Relaxed structures from a DFT study of SiCl4 adsorbed on Si-terminated PtSi(011) (axes b < a < c) precovered with 15.8 Si per nm²

They can include metastable forms and reference structures, such as a clean host or a free molecule. Learned potentials proposed many of the starting structures, and made any amorphous part.

A slab (Pt48Si73), relaxed in rev-vdW-DF2 with the first 48 atoms held:
121
Lattice="13.2958 0 0 -5.9615 11.8844 0 0 0 25" pbc="T T F"
Si 6.135 1.099 6
Si 12.101 1.52 6
Si 1.321 4.07 6
Si 7.286 4.491 6
Si -3.494 7.041 6
Si 2.472 7.462 6
Si 4.988 10.012 6
Si -2.342 10.433 6
Pt 3.877 0.831 6.859
Pt 8.06 2.352 6.859
Pt -0.938 3.802 6.859
Pt 3.245 5.323 6.859
Pt 7.544 6.773 6.859
Pt -1.569 8.294 6.859
Pt 2.729 9.744 6.859
Pt 6.912 11.265 6.859
Pt 10.164 0.376 7.21
Pt 1.167 1.826 7.21
Pt 5.35 3.347 7.21
Pt 9.648 4.797 7.21
Pt 0.535 6.318 7.21
Pt 4.834 7.768 7.21
Pt -4.279 9.289 7.21
Pt 0.019 10.739 7.21
Si 7.906 0.108 8.069
Si 10.422 2.658 8.069
Si 3.091 3.079 8.069
Si 5.607 5.629 8.069
Si -1.723 6.051 8.069
Si 0.793 8.601 8.069
Si 6.758 9.022 8.069
Si -4.021 11.572 8.069
Si 4.608 0.151 9.099
Si 7.124 2.701 9.099
Si -0.206 3.122 9.099
Si 2.31 5.672 9.099
Si 8.275 6.093 9.099
Si -2.505 8.643 9.099
Si 3.461 9.065 9.099
Si 5.977 11.615 9.099
Pt 0.567 0.984 9.958
Pt 4.866 2.433 9.958
Pt 9.049 3.955 9.958
Pt 0.051 5.405 9.958
Pt 4.234 6.926 9.958
Pt 8.533 8.376 9.958
Pt -0.58 9.897 9.958
Pt 3.719 11.347 9.958
Pt 6.959 0.46 10.336
Pt 11.149 1.961 10.266
Pt 2.132 3.419 10.328
Pt 6.356 4.935 10.289
Pt -2.681 6.383 10.315
Pt 1.512 7.904 10.306
Pt -3.308 10.864 10.287
Pt 5.812 9.356 10.356
Si 2.899 1.286 11.053
Si -1.906 4.253 11.113
Si 4.109 4.648 11.136
Si 1.757 10.209 11.102
Si 8.89 1.713 11.173
Si 6.567 7.222 11.178
Si -0.751 7.642 11.17
Si 7.723 10.617 11.203
Si -0.359 1.287 12.226
Si 5.575 1.678 12.191
Si 8.116 4.288 12.249
Si 0.769 4.614 12.197
Si 3.31 7.197 12.227
Si 9.212 7.577 12.216
Si -1.525 10.196 12.199
Si 4.424 10.55 12.225
Pt 10.573 0.953 12.937
Pt 5.811 3.912 13.013
Pt 0.976 6.864 12.992
Pt -3.931 9.834 12.97
Pt 3.613 0.419 13.15
Pt 10.077 5.514 13.146
Pt 1.612 2.542 13.201
Pt 2.462 9.345 13.239
Pt 0.451 11.521 13.181
Pt -1.138 3.413 13.278
Pt 5.216 8.507 13.283
Pt 3.148 4.941 13.355
Pt 7.265 6.42 13.42
Pt -1.702 8.04 13.421
Pt 7.996 2.102 13.474
Pt 6.768 11.039 13.536
Si 3.953 2.697 14.22
Si -0.93 5.76 14.165
Si 0.226 9.295 14.225
Si 2.732 11.674 14.184
Si 1.42 0.345 14.272
Si 9.958 3.266 14.286
Si 4.92 6.249 14.264
Si 7.507 8.791 14.252
Si 11.29 0.296 15.373
Si 6.646 2.948 15.423
Si 1.25 6.3 15.443
Si -3.236 9.194 15.381
Si -2.524 11.368 15.547
Si -0.229 11.78 15.567
Si -1.142 2.529 15.651
Si 1.238 2.643 15.74
Si 10.259 5.541 15.704
Si 2.167 8.505 15.692
Si 8.22 6.747 15.788
Si 4.558 8.429 15.797
Si 2.766 4.56 15.865
Si 6.541 5.219 15.89
Si -1.3 8.182 16.085
Si 8.597 1.918 16.19
Si 7.177 10.987 16.209
Si 4.769 2.053 16.458
Si 3.3 11.515 16.482
Si -0.843 5.95 16.708
Si 4.528 6.127 16.746
Si 8.142 8.866 16.732
Si 0.411 9.734 16.736
Si 1.72 0.531 16.762
Si 10.301 3.443 16.822

A slab (Pt48Si73), relaxed in rev-vdW-DF2 with the first 48 atoms held:
121
Lattice="13.2958 0 0 -5.9615 11.8844 0 0 0 25" pbc="T T F"
Si 6.135 1.099 6
Si 12.101 1.52 6
Si 1.321 4.07 6
Si 7.286 4.491 6
Si -3.494 7.041 6
Si 2.472 7.462 6
Si 4.988 10.012 6
Si -2.342 10.433 6
Pt 3.877 0.831 6.859
Pt 8.06 2.352 6.859
Pt -0.938 3.802 6.859
Pt 3.245 5.323 6.859
Pt 7.544 6.773 6.859
Pt -1.569 8.294 6.859
Pt 2.729 9.744 6.859
Pt 6.912 11.265 6.859
Pt 10.164 0.376 7.21
Pt 1.167 1.826 7.21
Pt 5.35 3.347 7.21
Pt 9.648 4.797 7.21
Pt 0.535 6.318 7.21
Pt 4.834 7.768 7.21
Pt -4.279 9.289 7.21
Pt 0.019 10.739 7.21
Si 7.906 0.108 8.069
Si 10.422 2.658 8.069
Si 3.091 3.079 8.069
Si 5.607 5.629 8.069
Si -1.723 6.051 8.069
Si 0.793 8.601 8.069
Si 6.758 9.022 8.069
Si -4.021 11.572 8.069
Si 4.608 0.151 9.099
Si 7.124 2.701 9.099
Si -0.206 3.122 9.099
Si 2.31 5.672 9.099
Si 8.275 6.093 9.099
Si -2.505 8.643 9.099
Si 3.461 9.065 9.099
Si 5.977 11.615 9.099
Pt 0.567 0.984 9.958
Pt 4.866 2.433 9.958
Pt 9.049 3.955 9.958
Pt 0.051 5.405 9.958
Pt 4.234 6.926 9.958
Pt 8.533 8.376 9.958
Pt -0.58 9.897 9.958
Pt 3.719 11.347 9.958
Pt 6.953 0.449 10.278
Pt 11.158 1.958 10.278
Pt 2.111 3.392 10.283
Pt 6.35 4.929 10.302
Pt -2.694 6.369 10.292
Pt 1.511 7.902 10.317
Pt -3.316 10.868 10.3
Pt 5.829 9.365 10.377
Si 2.902 1.282 11.11
Si 8.895 1.698 11.113
Si -1.915 4.25 11.115
Si 4.076 4.643 11.056
Si -0.755 7.641 11.122
Si 1.767 10.205 11.113
Si 6.58 7.212 11.157
Si 7.732 10.632 11.258
Si -0.369 1.256 12.221
Si 0.74 4.671 12.208
Si 3.297 7.177 12.217
Si 9.263 7.605 12.197
Si -1.556 10.238 12.186
Si 4.435 10.533 12.209
Si 5.608 1.803 12.272
Si 8.051 4.275 12.269
Pt 10.63 0.918 12.954
Pt -3.887 9.859 13.028
Pt 0.43 11.508 13.019
Pt 1.547 2.568 13.076
Pt 10.072 5.518 13.127
Pt 0.981 6.904 13.073
Pt 5.223 8.429 13.188
Pt 3.586 0.474 13.267
Pt -1.178 3.439 13.296
Pt 3.156 4.933 13.262
Pt -1.68 8.031 13.33
Pt 2.488 9.345 13.274
Pt 8.051 2.012 13.353
Pt 7.329 6.424 13.373
Pt 6.762 10.977 13.65
Pt 5.989 3.799 13.766
Si 3.815 2.751 14.189
Si 9.903 3.27 14.238
Si -0.959 5.779 14.178
Si 4.992 6.112 14.232
Si 7.587 8.73 14.235
Si 0.207 9.33 14.169
Si 2.727 11.655 14.17
Si 1.326 0.471 14.392
Si 5.591 0.014 15.31
Si 11.203 0.273 15.38
Si -3.389 9.452 15.504
Si 1.034 2.749 15.61
Si 1.134 6.475 15.569
Si 4.404 8.426 15.574
Si 11.98 2.48 15.689
Si 10.168 5.524 15.694
Si 2.712 4.78 15.793
Si 8.07 6.581 15.8
Si 2.059 8.697 15.804
Si -2.699 11.652 15.765
Si 6.075 2.433 15.867
Si -1.452 8.275 15.934
Si 8.37 1.893 16.007
Si 6.129 10.014 16.032
Si 6.387 4.969 16.059
Si 3.159 11.569 16.497
Si 3.755 2.739 16.605
Si 4.484 6.288 16.643
Si 0.186 9.921 16.626
Si -0.985 6.09 16.739
Si 10.063 3.414 16.77
Si 8.039 8.741 16.763
Si 2.047 1.205 17.226

A slab (Pt48Si73), relaxed in rev-vdW-DF2 with the first 48 atoms held:
121
Lattice="13.2958 0 0 -5.9615 11.8844 0 0 0 25" pbc="T T F"
Si 6.135 1.099 6
Si 12.101 1.52 6
Si 1.321 4.07 6
Si 7.286 4.491 6
Si -3.494 7.041 6
Si 2.472 7.462 6
Si 4.988 10.012 6
Si -2.342 10.433 6
Pt 3.877 0.831 6.859
Pt 8.06 2.352 6.859
Pt -0.938 3.802 6.859
Pt 3.245 5.323 6.859
Pt 7.544 6.773 6.859
Pt -1.569 8.294 6.859
Pt 2.729 9.744 6.859
Pt 6.912 11.265 6.859
Pt 10.164 0.376 7.21
Pt 1.167 1.826 7.21
Pt 5.35 3.347 7.21
Pt 9.648 4.797 7.21
Pt 0.535 6.318 7.21
Pt 4.834 7.768 7.21
Pt -4.279 9.289 7.21
Pt 0.019 10.739 7.21
Si 7.906 0.108 8.069
Si 10.422 2.658 8.069
Si 3.091 3.079 8.069
Si 5.607 5.629 8.069
Si -1.723 6.051 8.069
Si 0.793 8.601 8.069
Si 6.758 9.022 8.069
Si -4.021 11.572 8.069
Si 4.608 0.151 9.099
Si 7.124 2.701 9.099
Si -0.206 3.122 9.099
Si 2.31 5.672 9.099
Si 8.275 6.093 9.099
Si -2.505 8.643 9.099
Si 3.461 9.065 9.099
Si 5.977 11.615 9.099
Pt 0.567 0.984 9.958
Pt 4.866 2.433 9.958
Pt 9.049 3.955 9.958
Pt 0.051 5.405 9.958
Pt 4.234 6.926 9.958
Pt 8.533 8.376 9.958
Pt -0.58 9.897 9.958
Pt 3.719 11.347 9.958
Pt 6.959 0.46 10.337
Pt 11.149 1.961 10.266
Pt 2.132 3.419 10.328
Pt 6.356 4.935 10.287
Pt -2.682 6.383 10.314
Pt 1.512 7.904 10.306
Pt -3.308 10.864 10.289
Pt 5.812 9.356 10.356
Si 2.9 1.286 11.053
Si -1.906 4.253 11.114
Si 4.109 4.648 11.136
Si 1.757 10.209 11.102
Si 8.89 1.713 11.174
Si 6.567 7.221 11.177
Si -0.751 7.641 11.168
Si 7.724 10.617 11.203
Si -0.36 1.287 12.225
Si 5.576 1.679 12.191
Si 8.115 4.289 12.25
Si 0.769 4.616 12.197
Si 3.311 7.198 12.228
Si 9.213 7.578 12.216
Si -1.524 10.197 12.199
Si 4.424 10.551 12.225
Pt 10.573 0.954 12.938
Pt 5.81 3.914 13.013
Pt 0.978 6.865 12.996
Pt -3.929 9.834 12.975
Pt 10.077 5.515 13.146
Pt 3.614 0.42 13.151
Pt 1.611 2.543 13.198
Pt 2.463 9.347 13.239
Pt 0.452 11.522 13.182
Pt -1.138 3.413 13.279
Pt 5.216 8.508 13.286
Pt 3.148 4.941 13.355
Pt 7.264 6.422 13.418
Pt -1.701 8.038 13.415
Pt 7.995 2.103 13.476
Pt 6.769 11.038 13.534
Si 3.952 2.698 14.221
Si -0.931 5.76 14.166
Si 0.226 9.293 14.222
Si 2.732 11.674 14.184
Si 1.419 0.347 14.27
Si 9.958 3.268 14.286
Si 4.92 6.249 14.263
Si 7.507 8.793 14.252
Si 11.288 0.297 15.374
Si 6.646 2.954 15.424
Si 1.247 6.305 15.448
Si -3.243 9.201 15.388
Si -2.526 11.373 15.549
Si -0.23 11.783 15.568
Si -1.146 2.53 15.652
Si 1.234 2.647 15.734
Si 10.257 5.544 15.703
Si 2.166 8.51 15.694
Si 8.22 6.753 15.785
Si 4.556 8.436 15.797
Si 2.764 4.564 15.865
Si 6.541 5.226 15.892
Si -1.306 8.184 16.078
Si 8.596 1.923 16.191
Si 7.175 10.986 16.2
Si 4.772 2.056 16.459
Si 3.294 11.519 16.484
Si -0.846 5.956 16.71
Si 4.526 6.133 16.743
Si 8.134 8.869 16.744
Si 0.404 9.733 16.735
Si 1.714 0.534 16.759
Si 10.3 3.447 16.823

A slab (Pt48Si73), relaxed in rev-vdW-DF2 with the first 48 atoms held:
121
Lattice="13.2958 0 0 -5.9615 11.8844 0 0 0 25" pbc="T T F"
Si 6.135 1.099 6
Si 12.101 1.52 6
Si 1.321 4.07 6
Si 7.286 4.491 6
Si -3.494 7.041 6
Si 2.472 7.462 6
Si 4.988 10.012 6
Si -2.342 10.433 6
Pt 3.877 0.831 6.859
Pt 8.06 2.352 6.859
Pt -0.938 3.802 6.859
Pt 3.245 5.323 6.859
Pt 7.544 6.773 6.859
Pt -1.569 8.294 6.859
Pt 2.729 9.744 6.859
Pt 6.912 11.265 6.859
Pt 10.164 0.376 7.21
Pt 1.167 1.826 7.21
Pt 5.35 3.347 7.21
Pt 9.648 4.797 7.21
Pt 0.535 6.318 7.21
Pt 4.834 7.768 7.21
Pt -4.279 9.289 7.21
Pt 0.019 10.739 7.21
Si 7.906 0.108 8.069
Si 10.422 2.658 8.069
Si 3.091 3.079 8.069
Si 5.607 5.629 8.069
Si -1.723 6.051 8.069
Si 0.793 8.601 8.069
Si 6.758 9.022 8.069
Si -4.021 11.572 8.069
Si 4.608 0.151 9.099
Si 7.124 2.701 9.099
Si -0.206 3.122 9.099
Si 2.31 5.672 9.099
Si 8.275 6.093 9.099
Si -2.505 8.643 9.099
Si 3.461 9.065 9.099
Si 5.977 11.615 9.099
Pt 0.567 0.984 9.958
Pt 4.866 2.433 9.958
Pt 9.049 3.955 9.958
Pt 0.051 5.405 9.958
Pt 4.234 6.926 9.958
Pt 8.533 8.376 9.958
Pt -0.58 9.897 9.958
Pt 3.719 11.347 9.958
Pt 6.954 0.461 10.334
Pt 11.15 1.961 10.272
Pt 2.146 3.418 10.337
Pt 6.349 4.935 10.265
Pt -2.684 6.391 10.332
Pt 1.518 7.901 10.288
Pt 5.809 9.348 10.339
Pt -3.312 10.861 10.279
Si 2.902 1.275 11.081
Si -1.912 4.259 11.106
Si 1.75 10.209 11.092
Si 8.892 1.704 11.18
Si 4.105 4.654 11.168
Si 6.58 7.217 11.161
Si -0.751 7.642 11.166
Si 7.73 10.6 11.195
Si -0.357 1.282 12.218
Si 5.578 1.66 12.194
Si 0.769 4.6 12.195
Si 3.291 7.193 12.222
Si 9.23 7.579 12.214
Si -1.535 10.186 12.213
Si 4.402 10.561 12.221
Si 8.15 4.286 12.262
Pt 0.944 6.871 12.948
Pt 10.562 0.948 12.96
Pt 5.803 3.904 12.96
Pt -3.942 9.829 13.002
Pt 3.611 0.398 13.191
Pt 1.637 2.542 13.195
Pt -1.141 3.393 13.242
Pt 10.112 5.53 13.211
Pt 5.195 8.497 13.202
Pt 2.436 9.345 13.239
Pt 0.445 11.52 13.2
Pt 3.137 4.99 13.415
Pt 7.313 6.402 13.36
Pt 8.002 2.103 13.479
Pt -1.685 8.033 13.451
Pt 6.764 11.031 13.481
Si 3.971 2.71 14.209
Si -0.876 5.728 14.172
Si 5.019 6.2 14.248
Si 0.235 9.281 14.238
Si 2.732 11.668 14.201
Si 1.405 0.338 14.263
Si 9.965 3.291 14.298
Si 7.392 8.79 14.284
Si 1.546 6.243 15.344
Si -3.167 8.901 15.333
Si 11.306 0.303 15.415
Si 6.688 3.036 15.426
Si -1.136 2.517 15.624
Si -2.618 11.174 15.577
Si -0.326 11.742 15.573
Si 1.246 2.601 15.736
Si 6.889 5.361 15.715
Si 4.714 8.315 15.721
Si 2.323 8.521 15.661
Si 10.33 5.581 15.795
Si 8.486 7.18 15.889
Si 2.973 4.435 15.982
Si 7.152 10.936 16.149
Si 8.595 1.923 16.182
Si -1.17 8.03 16.169
Si 4.78 2.11 16.446
Si 3.293 11.531 16.5
Si -0.584 5.76 16.594
Si 4.847 6.049 16.717
Si 0.487 9.68 16.699
Si 1.667 0.446 16.753
Si 10.324 3.432 16.812
Si 6.84 8.698 16.818

A slab (Cl4Pt48Si74), relaxed in rev-vdW-DF2 with the first 48 atoms held:
126
Lattice="13.2958 0 0 -5.9615 11.8844 0 0 0 30" pbc="T T F"
Si 6.135 1.099 6
Si 12.101 1.52 6
Si 1.321 4.07 6
Si 7.286 4.491 6
Si -3.494 7.041 6
Si 2.472 7.462 6
Si 4.988 10.012 6
Si -2.342 10.433 6
Pt 3.877 0.831 6.859
Pt 8.06 2.352 6.859
Pt -0.938 3.802 6.859
Pt 3.245 5.323 6.859
Pt 7.544 6.773 6.859
Pt -1.569 8.294 6.859
Pt 2.729 9.744 6.859
Pt 6.912 11.265 6.859
Pt 10.164 0.376 7.21
Pt 1.167 1.826 7.21
Pt 5.35 3.347 7.21
Pt 9.648 4.797 7.21
Pt 0.535 6.318 7.21
Pt 4.834 7.768 7.21
Pt -4.279 9.289 7.21
Pt 0.019 10.739 7.21
Si 7.906 0.108 8.069
Si 10.422 2.658 8.069
Si 3.091 3.079 8.069
Si 5.607 5.629 8.069
Si -1.723 6.051 8.069
Si 0.793 8.601 8.069
Si 6.758 9.022 8.069
Si -4.021 11.572 8.069
Si 4.608 0.151 9.099
Si 7.124 2.701 9.099
Si -0.206 3.122 9.099
Si 2.31 5.672 9.099
Si 8.275 6.093 9.099
Si -2.505 8.643 9.099
Si 3.461 9.065 9.099
Si 5.977 11.615 9.099
Pt 0.567 0.984 9.958
Pt 4.866 2.433 9.958
Pt 9.049 3.955 9.958
Pt 0.051 5.405 9.958
Pt 4.234 6.926 9.958
Pt 8.533 8.376 9.958
Pt -0.58 9.897 9.958
Pt 3.719 11.347 9.958
Pt 6.952 0.451 10.275
Pt 11.157 1.958 10.278
Pt 2.111 3.392 10.282
Pt 6.351 4.929 10.301
Pt -2.696 6.368 10.29
Pt 1.512 7.901 10.316
Pt -3.316 10.869 10.302
Pt 5.83 9.365 10.378
Si 2.902 1.281 11.116
Si 8.894 1.698 11.114
Si -1.916 4.25 11.116
Si 4.077 4.642 11.055
Si -0.755 7.638 11.115
Si 1.767 10.206 11.11
Si 6.58 7.212 11.157
Si 7.732 10.633 11.261
Si -0.372 1.257 12.22
Si 0.739 4.674 12.208
Si 3.299 7.177 12.216
Si 9.26 7.606 12.198
Si -1.558 10.238 12.186
Si 4.438 10.534 12.208
Si 5.607 1.807 12.274
Si 8.046 4.276 12.27
Pt 10.628 0.918 12.957
Pt -3.885 9.86 13.034
Pt 0.431 11.509 13.013
Pt 1.545 2.568 13.072
Pt 10.068 5.516 13.127
Pt 0.983 6.907 13.079
Pt 5.226 8.428 13.188
Pt 3.588 0.475 13.279
Pt -1.179 3.441 13.298
Pt 3.153 4.935 13.26
Pt -1.683 8.022 13.32
Pt 2.495 9.345 13.27
Pt 8.048 2.011 13.354
Pt 7.328 6.426 13.375
Pt 6.761 10.979 13.651
Pt 5.988 3.8 13.774
Si 0.208 9.321 14.142
Si 3.81 2.756 14.192
Si 9.9 3.27 14.239
Si -0.962 5.78 14.181
Si 4.992 6.111 14.234
Si 7.587 8.733 14.239
Si 2.724 11.655 14.172
Si 1.322 0.475 14.395
Si 5.576 0.023 15.298
Si 11.196 0.273 15.385
Si -3.399 9.461 15.511
Si 1.026 2.755 15.604
Si 1.126 6.478 15.576
Si 4.404 8.428 15.573
Si 11.973 2.48 15.693
Si 10.164 5.525 15.696
Si 2.709 4.787 15.79
Si 8.067 6.584 15.803
Si 2.059 8.697 15.792
Si -2.709 11.66 15.781
Si 6.064 2.434 15.871
Si -1.463 8.275 15.92
Si 8.36 1.893 16.009
Si 6.126 10.018 16.033
Si 6.384 4.972 16.067
Si 3.15 11.569 16.503
Si 3.744 2.748 16.608
Si 4.48 6.292 16.645
Si 0.178 9.917 16.578
Si -0.993 6.102 16.747
Si 10.055 3.415 16.771
Si 8.031 8.743 16.77
Si 2.033 1.22 17.23
Cl 5.615 0.677 19.267
Cl -2.46 9.98 19.369
Cl 0.708 9.583 20.33
Si -0.868 10.87 20.286
Cl -1.389 11.376 22.186

A slab (Cl4Pt48Si74), relaxed in rev-vdW-DF2 with the first 48 atoms held:
126
Lattice="13.2958 0 0 -5.9615 11.8844 0 0 0 30" pbc="T T F"
Si 6.135 1.099 6
Si 12.101 1.52 6
Si 1.321 4.07 6
Si 7.286 4.491 6
Si -3.494 7.041 6
Si 2.472 7.462 6
Si 4.988 10.012 6
Si -2.342 10.433 6
Pt 3.877 0.831 6.859
Pt 8.06 2.352 6.859
Pt -0.938 3.802 6.859
Pt 3.245 5.323 6.859
Pt 7.544 6.773 6.859
Pt -1.569 8.294 6.859
Pt 2.729 9.744 6.859
Pt 6.912 11.265 6.859
Pt 10.164 0.376 7.21
Pt 1.167 1.826 7.21
Pt 5.35 3.347 7.21
Pt 9.648 4.797 7.21
Pt 0.535 6.318 7.21
Pt 4.834 7.768 7.21
Pt -4.279 9.289 7.21
Pt 0.019 10.739 7.21
Si 7.906 0.108 8.069
Si 10.422 2.658 8.069
Si 3.091 3.079 8.069
Si 5.607 5.629 8.069
Si -1.723 6.051 8.069
Si 0.793 8.601 8.069
Si 6.758 9.022 8.069
Si -4.021 11.572 8.069
Si 4.608 0.151 9.099
Si 7.124 2.701 9.099
Si -0.206 3.122 9.099
Si 2.31 5.672 9.099
Si 8.275 6.093 9.099
Si -2.505 8.643 9.099
Si 3.461 9.065 9.099
Si 5.977 11.615 9.099
Pt 0.567 0.984 9.958
Pt 4.866 2.433 9.958
Pt 9.049 3.955 9.958
Pt 0.051 5.405 9.958
Pt 4.234 6.926 9.958
Pt 8.533 8.376 9.958
Pt -0.58 9.897 9.958
Pt 3.719 11.347 9.958
Pt 6.953 0.45 10.28
Pt 11.158 1.958 10.278
Pt 2.11 3.391 10.283
Pt 6.35 4.929 10.304
Pt -2.694 6.369 10.291
Pt 1.511 7.903 10.317
Pt -3.316 10.868 10.3
Pt 5.83 9.365 10.377
Si 2.901 1.281 11.112
Si 8.895 1.699 11.117
Si -1.914 4.25 11.114
Si 4.075 4.643 11.053
Si -0.755 7.64 11.119
Si 1.768 10.206 11.114
Si 6.582 7.212 11.159
Si 7.732 10.633 11.259
Si -0.369 1.258 12.222
Si 0.74 4.673 12.208
Si 3.296 7.182 12.213
Si 9.263 7.607 12.198
Si -1.555 10.238 12.187
Si 4.434 10.536 12.208
Si 5.605 1.796 12.266
Si 8.057 4.277 12.268
Pt 10.628 0.92 12.956
Pt -3.885 9.861 13.032
Pt 0.433 11.508 13.022
Pt 1.546 2.571 13.081
Pt 10.072 5.52 13.127
Pt 0.983 6.907 13.078
Pt 5.225 8.432 13.183
Pt 3.588 0.474 13.269
Pt -1.178 3.44 13.297
Pt 3.154 4.936 13.257
Pt -1.679 8.028 13.325
Pt 2.492 9.347 13.277
Pt 8.051 2.016 13.361
Pt 7.33 6.428 13.378
Pt 6.762 10.98 13.648
Pt 5.979 3.802 13.725
Si 3.809 2.752 14.185
Si 9.905 3.274 14.241
Si -0.957 5.779 14.178
Si 4.986 6.124 14.223
Si 7.589 8.736 14.238
Si 0.208 9.327 14.164
Si 2.727 11.658 14.174
Si 1.327 0.471 14.394
Si 5.593 0.019 15.312
Si 11.201 0.281 15.383
Si -3.392 9.465 15.511
Si 1.043 2.745 15.622
Si 1.133 6.474 15.574
Si 4.404 8.431 15.57
Si 11.986 2.487 15.691
Si 10.173 5.531 15.694
Si 6.081 2.449 15.845
Si 2.72 4.787 15.788
Si 8.08 6.594 15.806
Si 2.058 8.693 15.804
Si -2.697 11.663 15.774
Si -1.459 8.276 15.927
Si 8.371 1.905 16.011
Si 6.396 4.98 16.019
Si 6.125 10.021 16.028
Si 3.155 11.579 16.503
Si 3.776 2.758 16.598
Si 4.496 6.292 16.64
Si 0.184 9.917 16.616
Si -0.985 6.098 16.744
Si 10.068 3.424 16.772
Si 8.035 8.753 16.771
Si 2.08 1.229 17.249
Cl 5.721 0.712 19.202
Cl 6.331 3.966 19.59
Cl 8.76 1.742 20.063
Si 6.768 2.096 20.277
Cl 6.247 1.955 22.237

A slab (Cl4Pt48Si74), relaxed in rev-vdW-DF2 with the first 48 atoms held:
126
Lattice="13.2958 0 0 -5.9615 11.8844 0 0 0 30" pbc="T T F"
Si 6.135 1.099 6
Si 12.101 1.52 6
Si 1.321 4.07 6
Si 7.286 4.491 6
Si -3.494 7.041 6
Si 2.472 7.462 6
Si 4.988 10.012 6
Si -2.342 10.433 6
Pt 3.877 0.831 6.859
Pt 8.06 2.352 6.859
Pt -0.938 3.802 6.859
Pt 3.245 5.323 6.859
Pt 7.544 6.773 6.859
Pt -1.569 8.294 6.859
Pt 2.729 9.744 6.859
Pt 6.912 11.265 6.859
Pt 10.164 0.376 7.21
Pt 1.167 1.826 7.21
Pt 5.35 3.347 7.21
Pt 9.648 4.797 7.21
Pt 0.535 6.318 7.21
Pt 4.834 7.768 7.21
Pt -4.279 9.289 7.21
Pt 0.019 10.739 7.21
Si 7.906 0.108 8.069
Si 10.422 2.658 8.069
Si 3.091 3.079 8.069
Si 5.607 5.629 8.069
Si -1.723 6.051 8.069
Si 0.793 8.601 8.069
Si 6.758 9.022 8.069
Si -4.021 11.572 8.069
Si 4.608 0.151 9.099
Si 7.124 2.701 9.099
Si -0.206 3.122 9.099
Si 2.31 5.672 9.099
Si 8.275 6.093 9.099
Si -2.505 8.643 9.099
Si 3.461 9.065 9.099
Si 5.977 11.615 9.099
Pt 0.567 0.984 9.958
Pt 4.866 2.433 9.958
Pt 9.049 3.955 9.958
Pt 0.051 5.405 9.958
Pt 4.234 6.926 9.958
Pt 8.533 8.376 9.958
Pt -0.58 9.897 9.958
Pt 3.719 11.347 9.958
Pt 6.953 0.449 10.279
Pt 11.158 1.958 10.278
Pt 2.111 3.393 10.283
Pt 6.35 4.928 10.3
Pt -2.694 6.369 10.291
Pt 1.512 7.902 10.316
Pt -3.316 10.869 10.3
Pt 5.829 9.366 10.377
Si 2.902 1.283 11.107
Si 8.896 1.698 11.114
Si -1.915 4.25 11.116
Si 4.076 4.642 11.06
Si -0.754 7.64 11.123
Si 1.767 10.204 11.112
Si 6.579 7.212 11.153
Si 7.731 10.633 11.259
Si -0.368 1.256 12.221
Si 0.741 4.67 12.208
Si 3.299 7.175 12.22
Si 9.263 7.604 12.195
Si -1.555 10.238 12.184
Si 4.435 10.532 12.208
Si 5.609 1.803 12.274
Si 8.049 4.272 12.269
Pt 10.631 0.916 12.954
Pt -3.889 9.857 13.025
Pt 0.432 11.507 13.021
Pt 1.548 2.568 13.078
Pt 10.072 5.517 13.124
Pt 0.98 6.902 13.073
Pt 5.227 8.431 13.189
Pt 3.586 0.473 13.261
Pt -1.177 3.438 13.297
Pt 3.158 4.931 13.269
Pt -1.681 8.033 13.33
Pt 2.488 9.342 13.273
Pt 8.053 2.011 13.355
Pt 7.33 6.42 13.365
Pt 6.764 10.978 13.654
Pt 5.992 3.793 13.779
Si 3.816 2.747 14.194
Si 9.905 3.269 14.239
Si -0.962 5.78 14.174
Si 5 6.108 14.229
Si 7.585 8.728 14.233
Si 0.207 9.329 14.169
Si 2.728 11.653 14.171
Si 1.327 0.472 14.392
Si 5.602 0.005 15.316
Si 11.205 0.273 15.381
Si -3.385 9.444 15.498
Si 1.037 2.741 15.615
Si 1.13 6.462 15.569
Si 4.407 8.426 15.575
Si 11.981 2.48 15.691
Si 10.163 5.523 15.689
Si 2.714 4.773 15.804
Si 8.065 6.575 15.795
Si 2.059 8.683 15.795
Si -2.688 11.643 15.754
Si 6.074 2.425 15.876
Si -1.448 8.273 15.936
Si 8.372 1.891 16.008
Si 6.131 10.015 16.038
Si 6.385 4.963 16.073
Si 3.161 11.566 16.499
Si 3.752 2.727 16.609
Si 4.488 6.288 16.632
Si 0.196 9.913 16.632
Si -0.993 6.086 16.733
Si 10.064 3.415 16.773
Si 8.042 8.735 16.758
Si 2.048 1.179 17.22
Cl 1.906 7.178 19.31
Cl 0.858 4.017 19.394
Cl 4.05 4.719 19.985
Si 2.133 5.368 20.226
Cl 1.726 5.565 22.209
